Relaxed point defects in Li8TaNb7O24 (R3)

Each is one defect in a periodic cell, named by the atoms that it adds and removes. Nearby atoms may have rearranged, and its site needn't be the most stable one. Unless it was free, the lattice is the bulk crystal's, which may come from another functional.

Sn in place of one Nb atom (Li16Nb13O48SnTa2, atomic moments summing to 0.8 μB), loosely relaxed in r2SCAN:
80
Lattice="-5.1373 -8.8981 0 -10.2746 0 0 0 -5.9321 -9.249" pbc="T T T"
O -9.286 -13.214 -8.586
O -11.938 -12.058 -8.558
O -6.805 -12.046 -8.591
O -9.605 -10.337 -8.582
O -4.431 -10.321 -8.595
O -11.852 -8.774 -8.581
O -6.722 -8.805 -8.576
O -9.386 -7.591 -8.599
O -4.249 -7.595 -8.579
O -7.037 -5.883 -8.561
O -1.887 -5.876 -8.571
O -14.406 -13.213 -8.533
Ta -10.257 -11.859 -7.663
Nb -5.168 -11.801 -7.656
Nb -7.714 -7.443 -7.708
Nb -2.575 -7.416 -7.696
Li -12.848 -13.348 -7.017
Li -7.717 -13.339 -6.998
Li -10.287 -8.906 -6.988
Li -5.138 -8.918 -6.977
O -8.727 -11.763 -6.296
O -11.175 -10.571 -6.278
O -5.959 -10.57 -6.271
O -8.438 -8.793 -6.269
O -3.252 -8.846 -6.269
O -11.273 -7.307 -6.26
O -6.119 -7.291 -6.284
O -3.456 -6.117 -6.255
O -5.793 -4.389 -6.272
O -0.69 -4.42 -6.27
O -13.817 -11.761 -6.245
O -8.604 -6.156 -6.238
Nb -12.856 -10.381 -5.378
Nb -5.128 -5.957 -5.367
Nb -10.308 -5.94 -5.364
Sn -7.668 -10.382 -5.245
Li -10.278 -11.863 -4.678
Li -5.107 -11.841 -4.692
Li -2.583 -7.431 -4.672
Li -7.711 -7.396 -4.646
O -11.949 -9.078 -3.952
O -6.711 -5.804 -3.956
O -9.378 -4.631 -3.96
O -4.237 -4.623 -3.958
O -9.292 -10.279 -3.941
O -14.411 -10.236 -3.934
O -6.801 -9.055 -3.934
O -9.592 -7.366 -3.927
O -4.466 -7.361 -3.943
O -11.854 -5.836 -3.935
O -7.018 -2.908 -3.948
O -1.85 -2.945 -3.95
Nb -10.285 -8.904 -3.056
Nb -2.572 -4.465 -3.054
Nb -7.708 -4.442 -3.072
Ta -5.128 -8.894 -3.027
Li -12.856 -10.365 -2.366
Li -10.283 -5.957 -2.355
Li -5.143 -5.946 -2.357
Li -7.707 -10.371 -2.336
O -3.46 -3.14 -1.65
O -0.678 -1.432 -1.661
O -13.865 -8.757 -1.632
O -8.702 -8.788 -1.629
O -11.184 -7.617 -1.62
O -6.041 -7.615 -1.644
O -8.386 -5.878 -1.647
O -3.251 -5.87 -1.627
O -11.264 -4.339 -1.636
O -6.126 -4.332 -1.645
O -8.599 -3.147 -1.639
O -5.828 -1.437 -1.633
Nb -7.728 -7.417 -0.75
Nb -10.277 -2.976 -0.758
Nb -5.13 -2.975 -0.758
Nb -12.851 -7.401 -0.705
Li -10.288 -8.889 -0.051
Li -7.716 -4.465 -0.079
Li -5.127 -8.869 -0.028
Li -12.824 -4.469 -0.039

Sn in place of one Nb atom (Li16Nb13O48SnTa2, charge +2, atomic moments summing to 0.9 μB), loosely relaxed in r2SCAN:
80
Lattice="-5.1373 -8.8981 0 -10.2746 0 0 0 -5.9321 -9.249" pbc="T T T"
Li -12.834 -10.374 -9.203
O -6.693 -8.674 -8.699
O -6.919 -5.815 -8.664
O -14.403 -13.317 -8.61
O -9.282 -13.206 -8.563
O -11.85 -8.753 -8.569
O -4.209 -7.589 -8.619
O -1.865 -5.855 -8.58
O -11.939 -12.073 -8.545
O -6.813 -12.018 -8.525
O -9.607 -10.312 -8.502
O -4.515 -10.327 -8.532
O -9.341 -7.634 -8.511
Nb -5.068 -11.983 -7.774
Nb -7.63 -7.284 -7.795
Nb -2.561 -7.37 -7.695
Ta -10.237 -11.877 -7.593
Li -5.078 -8.758 -7.17
Li -10.464 -8.931 -7.124
Li -7.717 -13.306 -6.974
Li -12.814 -13.281 -6.92
O -6.675 -9.914 -6.493
O -7.855 -9.213 -6.523
O -11.257 -10.578 -6.276
O -3.298 -8.805 -6.277
O -11.26 -7.311 -6.273
O -6.131 -7.263 -6.318
O -8.593 -6.205 -6.284
O -3.448 -6.106 -6.253
O -0.67 -4.361 -6.259
O -8.764 -11.806 -6.229
O -14.027 -11.649 -6.23
O -5.843 -4.398 -6.244
Nb -12.907 -10.312 -5.362
Nb -10.281 -5.945 -5.394
Nb -5.127 -5.949 -5.377
Sn -7.846 -10.676 -4.879
Li -2.616 -7.408 -4.689
Li -5.293 -3.055 -4.686
Li -7.634 -7.387 -4.556
Li -10.099 -3.075 -4.516
O -11.997 -9.047 -3.964
O -9.535 -7.465 -4.05
O -4.515 -7.383 -3.951
O -4.186 -4.619 -3.964
O -7.107 -2.909 -3.974
O -9.491 -10.382 -3.888
O -14.462 -10.241 -3.935
O -6.853 -9.169 -3.924
O -11.823 -5.883 -3.937
O -6.675 -5.804 -3.943
O -9.35 -4.742 -3.945
O -1.661 -3.079 -3.882
Nb -10.335 -8.863 -3.063
Ta -5.16 -8.905 -3.001
Nb -2.567 -4.568 -3.003
Nb -7.677 -4.452 -3.05
Li -12.875 -10.386 -2.365
Li -5.173 -5.974 -2.382
Li -10.212 -5.897 -2.39
Li -2.523 -1.45 -1.905
O -13.821 -8.721 -1.674
O -6.063 -7.621 -1.655
O -11.14 -7.533 -1.706
O -6.093 -4.343 -1.675
O -8.721 -8.743 -1.632
O -8.381 -5.852 -1.617
O -3.29 -5.858 -1.602
O -11.236 -4.383 -1.592
O -8.588 -3.163 -1.631
O -3.422 -3.152 -1.64
O -5.827 -1.406 -1.65
O -0.612 -1.42 -1.579
Nb -12.77 -7.38 -0.771
Nb -5.13 -2.956 -0.806
Nb -7.739 -7.387 -0.725
Nb -10.248 -3.029 -0.728
Li -10.182 -8.891 -0.083
Li -10.279 -0.077 -0.081
Li -7.698 -4.424 -0.003

Hf in place of one Nb atom (HfLi16Nb13O48Ta2, charge +1), loosely relaxed in r2SCAN:
80
Lattice="-5.1373 -8.8981 0 -10.2746 0 0 0 -5.9321 -9.249" pbc="T T T"
Li -12.819 -10.397 -9.227
Li -7.72 -10.345 -9.182
O -6.676 -8.682 -8.755
O -14.457 -13.244 -8.586
O -9.313 -13.233 -8.587
O -4.482 -10.321 -8.59
O -11.865 -8.765 -8.566
O -4.215 -7.591 -8.618
O -6.985 -5.869 -8.642
O -1.874 -5.852 -8.582
O -11.982 -12.102 -8.521
O -6.857 -12.021 -8.542
O -9.649 -10.35 -8.525
O -9.355 -7.688 -8.475
Nb -5.133 -11.897 -7.751
Nb -7.626 -7.389 -7.749
Nb -2.566 -7.376 -7.699
Ta -10.254 -11.904 -7.61
Li -10.465 -8.948 -7.131
Li -5.07 -8.78 -7.11
Li -12.847 -13.3 -6.952
Li -7.731 -13.327 -7.002
O -7.737 -9.238 -6.533
O -6.413 -10.012 -6.448
O -11.27 -10.59 -6.278
O -3.279 -8.788 -6.264
O -11.254 -7.302 -6.282
O -6.089 -7.241 -6.326
O -8.601 -6.213 -6.277
O -3.446 -6.096 -6.256
O -0.691 -4.356 -6.259
O -8.81 -11.846 -6.243
O -14.056 -11.614 -6.213
O -5.882 -4.402 -6.238
Nb -12.912 -10.308 -5.352
Nb -10.281 -5.93 -5.402
Nb -5.122 -5.933 -5.37
Hf -7.79 -10.645 -5.032
Li -10.403 -11.916 -4.713
Li -2.614 -7.4 -4.69
Li -7.63 -7.431 -4.58
Li -10.102 -3.035 -4.51
O -9.428 -10.305 -3.985
O -11.991 -9.036 -3.965
O -9.547 -7.41 -4.02
O -9.351 -4.706 -3.952
O -4.194 -4.607 -3.958
O -7.096 -2.903 -3.974
O -14.444 -10.229 -3.902
O -4.506 -7.363 -3.935
O -11.827 -5.869 -3.942
O -6.694 -5.811 -3.948
O -1.687 -3.056 -3.925
O -6.858 -9.147 -3.816
Nb -10.313 -8.864 -3.083
Nb -7.678 -4.456 -3.051
Ta -5.167 -8.881 -2.995
Nb -2.553 -4.538 -3.016
Li -5.148 -5.969 -2.379
Li -10.226 -5.903 -2.397
Li -12.877 -10.371 -2.344
Li -2.496 -1.409 -2.063
O -11.163 -7.549 -1.692
O -6.074 -4.336 -1.703
O -3.399 -3.115 -1.671
O -5.804 -1.407 -1.681
O -13.845 -8.732 -1.619
O -8.726 -8.742 -1.643
O -6.053 -7.593 -1.626
O -3.269 -5.856 -1.613
O -8.388 -5.85 -1.627
O -11.239 -4.381 -1.598
O -8.593 -3.157 -1.627
O -0.619 -1.414 -1.559
Nb -5.108 -2.96 -0.828
Nb -12.786 -7.384 -0.747
Nb -7.74 -7.381 -0.738
Nb -10.254 -3.024 -0.727
Li -10.225 -8.909 -0.087
Li -10.267 -0.064 -0.057

Hf in place of one Nb atom (HfLi16Nb13O48Ta2, charge +3), loosely relaxed in r2SCAN:
80
Lattice="-5.1373 -8.8981 0 -10.2746 0 0 0 -5.9321 -9.249" pbc="T T T"
Li -12.842 -10.364 -9.2
O -6.706 -8.695 -8.669
O -6.919 -5.825 -8.675
O -14.404 -13.322 -8.626
O -9.295 -13.218 -8.604
O -11.947 -12.076 -8.564
O -11.841 -8.755 -8.578
O -4.209 -7.6 -8.62
O -1.874 -5.864 -8.598
O -6.815 -12.041 -8.527
O -9.597 -10.311 -8.498
O -4.538 -10.322 -8.506
O -9.352 -7.611 -8.538
Nb -5.066 -11.998 -7.778
Nb -7.66 -7.26 -7.78
Nb -2.56 -7.385 -7.699
Ta -10.241 -11.901 -7.616
Li -10.445 -8.941 -7.112
Li -5.085 -8.749 -7.149
Li -7.702 -13.331 -7.016
Li -12.829 -13.279 -6.872
O -7.993 -9.115 -6.478
O -6.753 -9.701 -6.411
O -8.762 -11.841 -6.279
O -11.243 -10.594 -6.284
O -3.289 -8.807 -6.279
O -11.255 -7.308 -6.28
O -6.144 -7.221 -6.313
O -8.604 -6.179 -6.299
O -3.441 -6.105 -6.267
O -5.84 -4.386 -6.255
O -0.68 -4.347 -6.255
O -14.019 -11.662 -6.234
Nb -12.897 -10.322 -5.378
Nb -10.303 -5.936 -5.385
Nb -5.102 -5.931 -5.37
Hf -7.865 -10.709 -4.936
Li -2.597 -7.417 -4.7
Li -5.314 -3.045 -4.68
Li -7.621 -7.37 -4.597
Li -10.095 -3.075 -4.504
O -9.529 -7.468 -4.067
O -11.979 -9.061 -3.977
O -6.772 -9.138 -3.988
O -4.479 -7.369 -3.964
O -9.342 -4.748 -3.95
O -4.182 -4.598 -3.972
O -7.109 -2.908 -3.975
O -9.447 -10.376 -3.894
O -14.452 -10.244 -3.945
O -11.819 -5.877 -3.937
O -6.656 -5.795 -3.943
O -1.694 -3.07 -3.896
Nb -10.326 -8.854 -3.069
Ta -5.104 -8.88 -2.991
Nb -2.562 -4.563 -2.991
Nb -7.67 -4.456 -3.048
Li -12.847 -10.399 -2.362
Li -5.172 -5.96 -2.375
Li -10.213 -5.89 -2.377
Li -2.539 -1.481 -1.842
O -8.705 -8.756 -1.66
O -13.804 -8.739 -1.677
O -6.051 -7.624 -1.671
O -11.135 -7.541 -1.719
O -6.102 -4.349 -1.664
O -8.382 -5.857 -1.623
O -3.292 -5.871 -1.615
O -11.234 -4.382 -1.589
O -8.581 -3.16 -1.63
O -3.425 -3.176 -1.623
O -5.817 -1.417 -1.645
O -0.621 -1.426 -1.609
Nb -12.761 -7.379 -0.775
Nb -5.133 -2.968 -0.793
Nb -7.738 -7.391 -0.74
Nb -10.244 -3.016 -0.738
Li -10.188 -8.916 -0.09
Li -0.014 -0.074 -0.077
Li -7.688 -4.436 -0.003

Hf in place of one Nb atom (HfLi16Nb13O48Ta2, charge +2, atomic moments summing to 0.8 μB), loosely relaxed in r2SCAN:
80
Lattice="-5.1373 -8.8981 0 -10.2746 0 0 0 -5.9321 -9.249" pbc="T T T"
Li -12.832 -10.374 -9.204
O -6.69 -8.677 -8.709
O -6.93 -5.825 -8.662
O -14.413 -13.32 -8.608
O -9.292 -13.212 -8.579
O -11.852 -8.752 -8.568
O -4.21 -7.587 -8.62
O -1.866 -5.851 -8.578
O -11.962 -12.085 -8.544
O -6.822 -12.012 -8.516
O -9.613 -10.322 -8.508
O -4.511 -10.33 -8.541
O -9.34 -7.655 -8.492
Nb -5.073 -11.978 -7.774
Nb -7.623 -7.298 -7.788
Nb -2.562 -7.367 -7.695
Ta -10.249 -11.885 -7.612
Li -5.066 -8.752 -7.176
Li -10.475 -8.932 -7.127
Li -7.722 -13.313 -6.991
Li -12.821 -13.288 -6.928
O -6.594 -9.911 -6.463
O -7.78 -9.256 -6.512
O -11.265 -10.584 -6.279
O -3.297 -8.801 -6.278
O -11.262 -7.308 -6.273
O -6.131 -7.262 -6.316
O -8.595 -6.205 -6.283
O -3.45 -6.102 -6.256
O -0.678 -4.358 -6.255
O -8.795 -11.812 -6.244
O -14.036 -11.647 -6.229
O -5.856 -4.405 -6.248
Nb -12.916 -10.311 -5.362
Nb -10.279 -5.943 -5.397
Nb -5.127 -5.946 -5.375
Hf -7.859 -10.704 -4.9
Li -2.617 -7.405 -4.696
Li -5.306 -3.049 -4.705
Li -7.63 -7.386 -4.535
Li -10.102 -3.07 -4.513
O -11.989 -9.043 -3.971
O -9.537 -7.454 -4.043
O -4.183 -4.608 -3.967
O -7.107 -2.904 -3.973
O -9.472 -10.365 -3.903
O -14.457 -10.238 -3.933
O -6.836 -9.153 -3.9
O -4.504 -7.37 -3.947
O -11.825 -5.883 -3.935
O -6.675 -5.8 -3.942
O -9.353 -4.736 -3.945
O -1.683 -3.084 -3.886
Nb -10.341 -8.852 -3.058
Nb -7.68 -4.45 -3.051
Ta -5.165 -8.893 -3.008
Nb -2.565 -4.582 -2.991
Li -12.878 -10.388 -2.362
Li -5.175 -5.969 -2.385
Li -10.21 -5.897 -2.387
Li -2.517 -1.441 -1.912
O -13.817 -8.73 -1.662
O -11.144 -7.537 -1.701
O -6.091 -4.34 -1.68
O -5.819 -1.404 -1.655
O -8.715 -8.74 -1.64
O -6.052 -7.611 -1.641
O -3.3 -5.863 -1.602
O -8.378 -5.85 -1.618
O -11.242 -4.388 -1.583
O -8.59 -3.164 -1.63
O -3.417 -3.147 -1.644
O -0.61 -1.421 -1.574
Nb -12.781 -7.384 -0.769
Nb -5.126 -2.958 -0.809
Nb -7.734 -7.386 -0.729
Nb -10.249 -3.026 -0.725
Li -10.189 -8.896 -0.09
Li -10.277 -0.083 -0.074
Li -7.703 -4.425 -0.01

Bi in place of one Nb atom (BiLi16Nb13O48Ta2), loosely relaxed in r2SCAN:
80
Lattice="-5.1373 -8.8981 0 -10.2746 0 0 0 -5.9321 -9.249" pbc="T T T"
O -14.42 -13.242 -8.573
O -9.267 -13.204 -8.566
O -11.933 -12.068 -8.571
O -6.799 -12.03 -8.609
O -9.615 -10.326 -8.567
O -4.454 -10.325 -8.564
O -11.869 -8.783 -8.601
O -6.717 -8.779 -8.565
O -9.393 -7.585 -8.577
O -4.245 -7.588 -8.569
O -7.011 -5.892 -8.608
O -1.866 -5.873 -8.572
Ta -10.274 -11.86 -7.656
Nb -5.143 -11.892 -7.69
Nb -7.725 -7.396 -7.693
Nb -2.542 -7.408 -7.695
Li -12.812 -13.34 -7.012
Li -7.729 -13.322 -6.996
Li -10.285 -8.929 -7.009
Li -5.14 -8.902 -7.015
O -13.832 -11.759 -6.262
O -8.709 -11.72 -6.281
O -11.183 -10.59 -6.276
O -6.037 -10.536 -6.273
O -3.269 -8.855 -6.273
O -8.403 -8.831 -6.258
O -11.307 -7.425 -6.264
O -6.11 -7.302 -6.27
O -8.461 -6.075 -6.265
O -3.448 -6.108 -6.258
O -5.79 -4.395 -6.284
O -0.78 -4.283 -6.253
Nb -12.876 -10.379 -5.386
Nb -7.693 -10.354 -5.387
Nb -5.123 -5.956 -5.386
Bi -10.273 -5.93 -5.317
Li -10.274 -11.862 -4.686
Li -5.155 -11.831 -4.681
Li -2.594 -7.452 -4.694
Li -7.645 -7.433 -4.694
O -11.933 -9.08 -3.958
O -6.794 -9.095 -3.953
O -4.253 -4.622 -3.95
O -9.279 -10.274 -3.943
O -14.406 -10.239 -3.945
O -9.526 -7.37 -3.919
O -4.476 -7.364 -3.948
O -11.887 -5.864 -3.912
O -6.714 -5.802 -3.947
O -9.406 -4.57 -3.911
O -7.012 -2.905 -3.946
O -1.892 -2.917 -3.95
Nb -10.281 -8.93 -3.056
Nb -7.669 -4.44 -3.056
Nb -2.592 -4.427 -3.057
Ta -5.137 -8.894 -3.034
Li -12.852 -10.381 -2.373
Li -7.701 -10.38 -2.374
Li -5.139 -5.941 -2.371
Li -10.281 -5.927 -2.321
O -13.844 -8.762 -1.658
O -6.039 -7.616 -1.655
O -0.665 -1.428 -1.661
O -8.696 -8.787 -1.626
O -11.163 -7.6 -1.638
O -8.389 -5.873 -1.639
O -3.256 -5.873 -1.628
O -11.271 -4.33 -1.639
O -6.132 -4.322 -1.637
O -3.466 -3.151 -1.635
O -8.595 -3.147 -1.625
O -5.814 -1.429 -1.638
Nb -12.827 -7.403 -0.753
Nb -7.726 -7.404 -0.753
Nb -10.276 -2.985 -0.754
Nb -5.136 -2.967 -0.711
Li -5.137 -8.897 -0.066
Li -10.259 -8.886 -0.046
Li -2.567 -4.469 -0.045
Li -7.722 -4.443 -0.045

Bi in place of one Nb atom (BiLi16Nb13O48Ta2, charge +2), loosely relaxed in r2SCAN:
80
Lattice="-5.1373 -8.8981 0 -10.2746 0 0 0 -5.9321 -9.249" pbc="T T T"
Li -7.742 -10.383 -9.221
Li -10.323 -5.958 -9.116
O -2.026 -5.878 -8.73
O -9.294 -13.173 -8.618
O -11.949 -12.067 -8.593
O -6.783 -12.06 -8.618
O -9.623 -10.338 -8.567
O -4.411 -10.331 -8.594
O -4.305 -7.553 -8.644
O -6.997 -5.903 -8.584
O -14.409 -13.269 -8.548
O -6.67 -8.805 -8.539
O -11.798 -8.703 -8.474
O -9.345 -7.621 -8.54
Nb -5.111 -11.837 -7.765
Nb -2.664 -7.369 -7.75
Ta -10.304 -11.874 -7.667
Nb -7.682 -7.398 -7.658
Li -7.875 -13.357 -7.102
Li -10.174 -9.044 -7.133
Li -12.837 -13.346 -7.007
Li -5.173 -8.949 -6.92
O -11.158 -6.532 -6.688
O -0.942 -4.959 -6.523
O -13.875 -11.766 -6.258
O -8.736 -11.773 -6.284
O -11.176 -10.581 -6.289
O -8.359 -8.894 -6.26
O -3.187 -8.81 -6.298
O -3.487 -6.141 -6.275
O -5.81 -4.398 -6.284
O -6.043 -10.813 -6.236
O -6.095 -7.349 -6.235
O -8.418 -6.085 -6.212
Nb -12.863 -10.391 -5.403
Nb -7.739 -10.432 -5.362
Nb -5.146 -5.945 -5.377
Bi -10.041 -5.898 -4.984
Li -10.272 -11.896 -4.707
Li -7.539 -7.523 -4.691
Li -2.68 -7.403 -4.571
Li -5.139 -11.634 -4.541
O -11.86 -8.97 -4.094
O -6.746 -9.189 -3.981
O -6.769 -5.77 -3.967
O -1.865 -2.992 -3.959
O -9.269 -10.332 -3.942
O -14.329 -10.161 -3.942
O -9.36 -7.47 -3.884
O -4.512 -7.335 -3.929
O -11.812 -5.909 -3.853
O -4.238 -4.65 -3.942
O -9.397 -4.342 -3.873
O -6.988 -2.855 -3.937
Nb -10.299 -8.989 -3.049
Ta -5.14 -8.878 -3.002
Nb -7.598 -4.392 -2.999
Nb -2.59 -4.448 -3.02
Li -12.927 -10.382 -2.37
Li -7.692 -10.373 -2.351
Li -5.095 -5.962 -2.386
Li -10.358 -5.929 -1.902
O -8.712 -8.784 -1.671
O -6.054 -7.574 -1.705
O -8.436 -5.821 -1.661
O -5.874 -1.465 -1.71
O -13.854 -8.784 -1.646
O -11.181 -7.668 -1.637
O -3.246 -5.906 -1.64
O -6.116 -4.358 -1.626
O -11.311 -4.291 -1.558
O -3.487 -3.155 -1.637
O -8.577 -3.11 -1.598
O -0.667 -1.416 -1.647
Nb -7.741 -7.387 -0.826
Nb -12.857 -7.438 -0.737
Nb -10.25 -2.943 -0.733
Nb -5.169 -2.941 -0.741
Li -10.278 -8.813 -0.061
Li -12.769 -4.438 -0.029

Bi in place of one Nb atom (BiLi16Nb13O48Ta2, charge +4), loosely relaxed in r2SCAN:
80
Lattice="-5.1373 -8.8981 0 -10.2746 0 0 0 -5.9321 -9.249" pbc="T T T"
Li -5.173 -14.804 -9.24
Li -7.773 -10.408 -9.201
O -4.405 -7.516 -8.676
O -1.999 -5.921 -8.707
O -9.299 -13.151 -8.645
O -11.923 -12.069 -8.617
O -9.662 -10.331 -8.576
O -4.381 -10.243 -8.634
O -11.903 -8.753 -8.58
O -6.725 -8.802 -8.575
O -7.048 -5.901 -8.571
O -14.416 -13.215 -8.526
O -6.761 -12.129 -8.535
O -9.454 -7.587 -8.465
Nb -5.069 -11.716 -7.781
Nb -2.754 -7.446 -7.822
Nb -7.668 -7.423 -7.655
Ta -10.292 -11.868 -7.641
Li -7.832 -13.37 -7.165
Li -10.186 -9.016 -7.086
Li -12.854 -13.327 -7.004
Li -5.192 -8.936 -6.826
O -11.18 -6.858 -6.643
O -0.889 -5.51 -6.598
O -8.71 -11.781 -6.303
O -13.885 -11.74 -6.257
O -6.028 -10.749 -6.257
O -11.167 -10.578 -6.284
O -8.364 -8.882 -6.258
O -3.189 -8.808 -6.323
O -3.478 -6.167 -6.307
O -5.813 -4.389 -6.286
O -6.127 -7.321 -6.25
O -8.481 -6.059 -6.239
Nb -12.842 -10.393 -5.383
Nb -7.746 -10.425 -5.37
Nb -5.137 -5.923 -5.378
Bi -9.919 -5.887 -4.813
Li -10.263 -11.89 -4.683
Li -7.483 -7.55 -4.668
Li -2.689 -7.4 -4.638
Li -5.133 -11.571 -4.545
O -11.83 -8.928 -4.133
O -6.731 -9.195 -3.989
O -11.848 -5.861 -4.015
O -6.799 -5.743 -3.99
O -4.23 -4.654 -3.964
O -1.856 -2.985 -3.988
O -9.261 -10.326 -3.948
O -14.301 -10.118 -3.949
O -4.53 -7.321 -3.948
O -6.977 -2.822 -3.924
O -9.266 -7.518 -3.826
O -9.369 -4.234 -3.825
Nb -10.314 -9.007 -3.046
Ta -5.141 -8.861 -3.002
Nb -7.563 -4.363 -2.963
Nb -2.582 -4.416 -3.032
Li -7.678 -10.354 -2.384
Li -5.075 -5.963 -2.381
Li -12.955 -10.366 -2.342
O -6.032 -7.576 -1.69
O -3.221 -5.894 -1.667
O -3.504 -3.122 -1.698
O -5.916 -1.453 -1.729
O -0.669 -1.408 -1.668
O -13.876 -8.781 -1.629
O -8.704 -8.794 -1.65
O -11.19 -7.656 -1.637
O -8.387 -5.815 -1.632
O -6.091 -4.369 -1.616
O -11.298 -4.294 -1.606
O -8.58 -3.093 -1.556
Li -10.305 -5.937 -1.48
Nb -7.723 -7.404 -0.809
Nb -5.164 -2.91 -0.784
Nb -12.861 -7.434 -0.737
Nb -10.283 -2.928 -0.734
Li -10.321 -8.775 -0.051
Li -12.762 -4.468 -0.068

Bi in place of one Nb atom (BiLi16Nb13O48Ta2, charge -2), loosely relaxed in r2SCAN:
80
Lattice="-5.1373 -8.8981 0 -10.2746 0 0 0 -5.9321 -9.249" pbc="T T T"
O -6.81 -12.002 -8.673
O -11.897 -8.805 -8.667
O -6.991 -5.912 -8.673
O -9.27 -13.212 -8.556
O -11.942 -12.076 -8.559
O -9.619 -10.332 -8.562
O -14.431 -13.273 -8.54
O -4.459 -10.317 -8.535
O -6.719 -8.788 -8.54
O -9.419 -7.576 -8.542
O -4.256 -7.608 -8.539
O -1.849 -5.865 -8.538
Nb -5.19 -11.919 -7.672
Nb -7.731 -7.359 -7.672
Nb -2.506 -7.435 -7.673
Ta -10.278 -11.867 -7.645
Li -5.139 -8.906 -7.075
Li -12.793 -13.335 -7.007
Li -7.757 -13.328 -7.002
Li -10.289 -8.962 -7.008
O -8.721 -11.707 -6.287
O -11.2 -10.607 -6.287
O -6.039 -10.44 -6.276
O -3.358 -8.914 -6.277
O -11.44 -7.603 -6.286
O -6.026 -7.355 -6.28
O -8.257 -6.111 -6.289
O -5.779 -4.407 -6.291
O -0.868 -4.094 -6.286
O -13.833 -11.783 -6.245
O -8.425 -8.834 -6.239
O -3.44 -6.099 -6.24
Nb -12.897 -10.375 -5.383
Nb -7.675 -10.354 -5.385
Nb -5.131 -5.983 -5.384
Bi -10.273 -5.935 -5.425
Li -10.276 -11.871 -4.675
Li -5.166 -11.858 -4.677
Li -12.839 -7.454 -4.685
Li -7.684 -7.409 -4.68
O -14.43 -10.26 -3.933
O -9.289 -10.3 -3.939
O -11.961 -9.1 -3.942
O -6.806 -9.084 -3.937
O -4.464 -7.376 -3.936
O -6.7 -5.817 -3.936
O -4.275 -4.614 -3.943
O -6.995 -2.902 -3.941
O -1.901 -2.902 -3.941
O -9.493 -7.435 -3.818
O -11.976 -5.881 -3.822
O -9.375 -4.505 -3.823
Nb -7.676 -4.429 -3.052
Nb -2.609 -4.443 -3.053
Nb -10.277 -8.948 -3.05
Ta -5.141 -8.901 -3.031
Li -12.826 -10.377 -2.356
Li -10.281 -5.948 -2.417
Li -5.161 -5.924 -2.359
Li -2.577 -1.517 -2.366
O -13.858 -8.765 -1.653
O -6.044 -7.628 -1.652
O -0.664 -1.428 -1.655
O -8.692 -8.83 -1.575
O -11.181 -7.58 -1.64
O -8.408 -5.898 -1.644
O -3.298 -5.867 -1.577
O -11.251 -4.338 -1.646
O -6.143 -4.326 -1.602
O -3.472 -3.162 -1.605
O -8.571 -3.124 -1.574
O -5.81 -1.425 -1.597
Nb -7.737 -7.412 -0.752
Nb -10.278 -2.995 -0.751
Nb -12.831 -7.405 -0.748
Nb -5.139 -2.976 -0.66
Li -5.141 -8.906 -0.079
Li -2.616 -4.472 -0.056
Li -7.698 -4.404 -0.059
Li -5.109 -0.043 -0.062

Bi in place of one Nb atom (BiLi16Nb13O48Ta2, charge -1, atomic moments summing to 0.9 μB), loosely relaxed in r2SCAN:
80
Lattice="-5.1373 -8.8981 0 -10.2746 0 0 0 -5.9321 -9.249" pbc="T T T"
O -14.43 -13.262 -8.55
O -9.268 -13.21 -8.555
O -11.941 -12.078 -8.559
O -6.806 -12.014 -8.643
O -9.623 -10.33 -8.56
O -11.891 -8.797 -8.637
O -9.41 -7.582 -8.553
O -7.002 -5.909 -8.642
O -4.459 -10.321 -8.544
O -6.721 -8.789 -8.55
O -4.255 -7.603 -8.547
O -1.859 -5.871 -8.546
Nb -5.168 -11.908 -7.686
Nb -7.731 -7.383 -7.686
Nb -2.527 -7.425 -7.687
Ta -10.279 -11.867 -7.644
Li -12.803 -13.333 -6.999
Li -7.751 -13.333 -6.997
Li -10.284 -8.953 -6.999
Li -5.139 -8.908 -7.049
O -8.718 -11.714 -6.28
O -11.197 -10.602 -6.279
O -6.042 -10.486 -6.275
O -3.316 -8.889 -6.274
O -11.385 -7.532 -6.269
O -6.067 -7.331 -6.279
O -8.342 -6.099 -6.269
O -5.786 -4.405 -6.283
O -0.835 -4.173 -6.264
O -13.838 -11.774 -6.249
O -8.417 -8.834 -6.245
O -3.444 -6.107 -6.245
Nb -12.889 -10.381 -5.378
Nb -7.686 -10.357 -5.38
Nb -5.129 -5.973 -5.38
Bi -10.277 -5.936 -5.386
Li -10.276 -11.871 -4.674
Li -5.162 -11.852 -4.676
Li -2.576 -7.451 -4.684
Li -7.682 -7.416 -4.678
O -14.423 -10.254 -3.937
O -9.29 -10.291 -3.938
O -11.952 -9.095 -3.943
O -6.803 -9.092 -3.941
O -9.515 -7.406 -3.858
O -4.472 -7.374 -3.94
O -11.937 -5.873 -3.861
O -6.707 -5.813 -3.936
O -4.266 -4.619 -3.942
O -9.39 -4.541 -3.859
O -7.004 -2.907 -3.94
O -1.9 -2.911 -3.939
Nb -10.28 -8.943 -3.052
Nb -7.675 -4.435 -3.052
Nb -2.604 -4.438 -3.053
Ta -5.142 -8.902 -3.027
Li -12.839 -10.381 -2.358
Li -7.71 -10.403 -2.366
Li -10.279 -5.944 -2.39
Li -5.154 -5.934 -2.36
O -13.854 -8.764 -1.651
O -0.665 -1.431 -1.652
O -8.698 -8.813 -1.594
O -11.175 -7.589 -1.639
O -6.045 -7.627 -1.648
O -8.402 -5.891 -1.641
O -3.28 -5.871 -1.595
O -11.26 -4.338 -1.643
O -6.141 -4.327 -1.612
O -3.471 -3.16 -1.613
O -8.583 -3.138 -1.592
O -5.813 -1.428 -1.608
Nb -7.738 -7.41 -0.75
Nb -10.28 -2.997 -0.75
Nb -12.827 -7.407 -0.749
Nb -5.139 -2.974 -0.688
Li -10.253 -8.928 -0.056
Li -5.142 -8.906 -0.082
Li -2.602 -4.472 -0.052
Li -7.707 -4.422 -0.056
